Relaxed structures: Fm-3m Ag(110) on P21/c As2Se3(010)

9 cells of Ag(110) on 2 of As2Se3(010), with [1-14] along [100]; the film is strained by −0.3% and −1.3% in the plane and +0.9% along its normal. The learned potential PET-MAD placed the film on the substrate, for up to three pairs of terminations. DFT then relaxed up to 6 Å on each side of the interface, with the rest of the substrate held and the rest of the film rigid, and the same atoms of each slab alone.

The interface (Ag72As40Se60), relaxed in r2SCAN+rVV10:
172
Lattice="8.6126 0 0 -0.1093 12.1222 0 0 0 50.4" pbc="T T F"
Se 2.314 10.37 7.691
Se 6.62 10.37 7.691
Se 2.379 4.961 7.846
Se 6.686 4.961 7.846
As 3.853 12.05 8.54
As 8.16 12.05 8.54
As 3.94 3.297 8.682
As 8.246 3.297 8.682
Se 0.331 7.639 8.739
Se 4.638 7.639 8.739
Se 2.532 1.573 9.679
Se 6.838 1.573 9.679
As 1.745 9.346 9.774
As 6.052 9.346 9.774
As 1.745 6.024 9.893
As 6.051 6.024 9.893
Se 0.171 11.004 10.598
Se 4.478 11.004 10.598
Se 0.216 4.325 10.775
Se 4.523 4.325 10.775
Se 4.123 7.921 12.675
Se 8.43 7.921 12.675
Se 4.177 1.185 12.96
Se 8.484 1.185 12.96
As 2.615 6.195 13.522
As 6.922 6.195 13.522
As 2.608 2.859 13.741
As 6.914 2.859 13.741
Se 1.806 10.65 13.787
Se 6.112 10.65 13.787
Se 4.013 4.589 14.747
Se 8.32 4.589 14.747
As 0.4 8.92 14.794
As 4.707 8.92 14.794
As 0.517 0.134 15.012
As 4.823 0.134 15.012
Se 1.97 7.246 15.575
Se 6.276 7.246 15.575
Se 2.025 1.86 15.86
Se 6.331 1.86 15.86
Se 2.172 10.262 17.666
Se 6.478 10.262 17.666
Se 2.227 4.877 17.951
Se 6.534 4.877 17.951
As 3.68 11.988 18.513
As 7.987 11.988 18.513
As 3.797 3.203 18.732
As 8.103 3.203 18.732
Se 0.184 7.533 18.778
Se 4.49 7.533 18.778
Se 2.392 1.472 19.738
Se 6.698 1.472 19.738
As 1.589 9.264 19.785
As 5.895 9.264 19.785
As 1.582 5.927 20.003
As 5.888 5.927 20.003
Se 0.02 10.938 20.566
Se 4.326 10.938 20.566
Se 0.074 4.201 20.851
Se 4.38 4.201 20.851
Se 4.123 7.921 22.657
Se 8.43 7.921 22.657
Se 4.177 1.185 22.942
Se 8.484 1.185 22.942
As 2.615 6.195 23.504
As 6.922 6.195 23.504
As 2.608 2.859 23.723
As 6.914 2.859 23.723
Se 1.806 10.65 23.769
Se 6.112 10.65 23.769
Se 4.013 4.589 24.729
Se 8.32 4.589 24.729
As 0.4 8.92 24.776
As 4.707 8.92 24.776
As 0.517 0.134 24.994
As 4.823 0.134 24.994
Se 1.97 7.246 25.557
Se 6.276 7.246 25.557
Se 2.025 1.86 25.842
Se 6.331 1.86 25.842
Se 6.864 4.946 27.927
Se 2.483 4.977 27.913
Se 2.559 10.145 27.874
Se 6.928 10.153 27.892
As 4.045 3.246 28.331
As 8.373 3.217 28.403
As 4.04 11.938 28.425
As 8.386 11.957 28.493
Se 4.835 7.583 29.129
Se 2.734 1.503 29.503
Se 0.483 7.546 29.523
Se 7.025 1.472 29.593
As 6.29 9.287 30.104
As 6.207 5.842 30.198
As 2.081 9.271 30.187
As 2.021 5.736 30.263
Se 4.585 4.102 30.635
Se 0.425 3.94 30.73
Se 4.791 11.149 30.719
Se 0.624 11.162 30.765
Ag 6.809 1.139 32.556
Ag 1.999 2.527 32.621
Ag 0.014 7.888 32.566
Ag 3.786 9.206 32.624
Ag 2.777 11.95 32.63
Ag 4.831 6.533 32.676
Ag 7.571 10.54 32.705
Ag 5.886 3.788 32.853
Ag 1.03 5.291 32.928
Ag 6.205 8.554 34.032
Ag 1.413 9.895 34.046
Ag 5.223 11.255 34.042
Ag 0.553 0.487 34.07
Ag 4.356 1.791 34.052
Ag 8.231 3.156 34.127
Ag 3.431 4.517 34.119
Ag 7.202 5.898 34.106
Ag 2.458 7.263 34.094
Ag 6.762 1.141 35.478
Ag 1.998 2.499 35.524
Ag 0.012 7.893 35.505
Ag 3.838 9.252 35.545
Ag 7.634 10.58 35.54
Ag 2.838 11.914 35.521
Ag 5.809 3.836 35.606
Ag 1.01 5.205 35.645
Ag 4.816 6.557 35.567
Ag 0.558 0.477 36.993
Ag 4.379 1.812 37.001
Ag 8.2 3.155 37.018
Ag 3.409 4.52 37.019
Ag 7.212 5.88 37.018
Ag 2.419 7.235 37.012
Ag 6.239 8.567 36.996
Ag 1.426 9.91 36.99
Ag 5.249 11.261 36.994
Ag 6.779 1.155 38.466
Ag 1.982 2.501 38.466
Ag 5.797 3.848 38.466
Ag 1 5.195 38.466
Ag 4.816 6.542 38.466
Ag 0.019 7.889 38.466
Ag 3.835 9.236 38.466
Ag 7.651 10.583 38.466
Ag 2.854 11.93 38.466
Ag 0.562 0.481 39.905
Ag 4.378 1.828 39.905
Ag 8.194 3.175 39.905
Ag 3.397 4.522 39.905
Ag 7.213 5.869 39.905
Ag 2.416 7.215 39.905
Ag 6.231 8.562 39.905
Ag 1.434 9.909 39.905
Ag 5.25 11.256 39.905
Ag 6.775 1.152 41.404
Ag 1.978 2.499 41.404
Ag 5.794 3.846 41.404
Ag 0.997 5.193 41.404
Ag 4.813 6.54 41.404
Ag 0.016 7.887 41.404
Ag 3.832 9.234 41.404
Ag 7.647 10.581 41.404
Ag 2.85 11.928 41.404
Ag 0.558 0.479 42.75
Ag 4.374 1.826 42.75
Ag 8.19 3.173 42.75
Ag 3.393 4.52 42.75
Ag 7.208 5.867 42.75
Ag 2.411 7.214 42.75
Ag 6.227 8.561 42.75
Ag 1.43 9.908 42.75
Ag 5.246 11.254 42.75

The strained slab of Fm-3m Ag(110) alone (Ag72), relaxed in r2SCAN+rVV10:
72
Lattice="8.6126 0 0 -0.1093 12.1222 0 0 0 23.04" pbc="T T F"
Ag 6.769 1.153 6.504
Ag 1.967 2.498 6.505
Ag 5.788 3.847 6.505
Ag 0.986 5.191 6.507
Ag 4.803 6.537 6.505
Ag 0.007 7.884 6.505
Ag 3.822 9.232 6.504
Ag 7.64 10.58 6.505
Ag 2.84 11.926 6.504
Ag 4.371 1.824 7.85
Ag 0.555 0.476 7.854
Ag 8.186 3.171 7.857
Ag 3.39 4.517 7.852
Ag 7.203 5.865 7.855
Ag 2.408 7.211 7.854
Ag 6.222 8.558 7.85
Ag 1.427 9.905 7.852
Ag 5.242 11.252 7.85
Ag 6.769 1.149 9.358
Ag 1.975 2.497 9.359
Ag 5.788 3.843 9.36
Ag 0.993 5.191 9.361
Ag 4.807 6.537 9.359
Ag 0.011 7.884 9.358
Ag 3.828 9.232 9.358
Ag 7.641 10.578 9.358
Ag 2.846 11.925 9.358
Ag 0.558 0.476 10.793
Ag 4.373 1.821 10.794
Ag 8.189 3.168 10.795
Ag 3.392 4.517 10.795
Ag 7.208 5.863 10.795
Ag 2.411 7.211 10.794
Ag 6.228 8.556 10.793
Ag 1.429 9.904 10.793
Ag 5.246 11.25 10.794
Ag 6.773 1.147 12.252
Ag 1.976 2.494 12.252
Ag 5.792 3.841 12.252
Ag 0.995 5.188 12.252
Ag 4.81 6.535 12.252
Ag 0.013 7.882 12.252
Ag 3.829 9.229 12.252
Ag 7.645 10.575 12.252
Ag 2.848 11.922 12.252
Ag 0.557 0.473 13.691
Ag 4.372 1.82 13.691
Ag 8.188 3.167 13.691
Ag 3.391 4.514 13.691
Ag 7.207 5.861 13.691
Ag 2.41 7.208 13.691
Ag 6.225 8.555 13.691
Ag 1.429 9.902 13.691
Ag 5.244 11.249 13.691
Ag 6.77 1.145 15.191
Ag 1.973 2.492 15.191
Ag 5.788 3.839 15.191
Ag 0.991 5.186 15.191
Ag 4.807 6.532 15.191
Ag 0.01 7.879 15.191
Ag 3.826 9.226 15.191
Ag 7.641 10.573 15.191
Ag 2.845 11.92 15.191
Ag 0.552 0.472 16.536
Ag 4.368 1.819 16.536
Ag 8.184 3.166 16.536
Ag 3.387 4.512 16.536
Ag 7.203 5.859 16.536
Ag 2.406 7.206 16.536
Ag 6.221 8.553 16.536
Ag 1.425 9.9 16.536
Ag 5.24 11.247 16.536
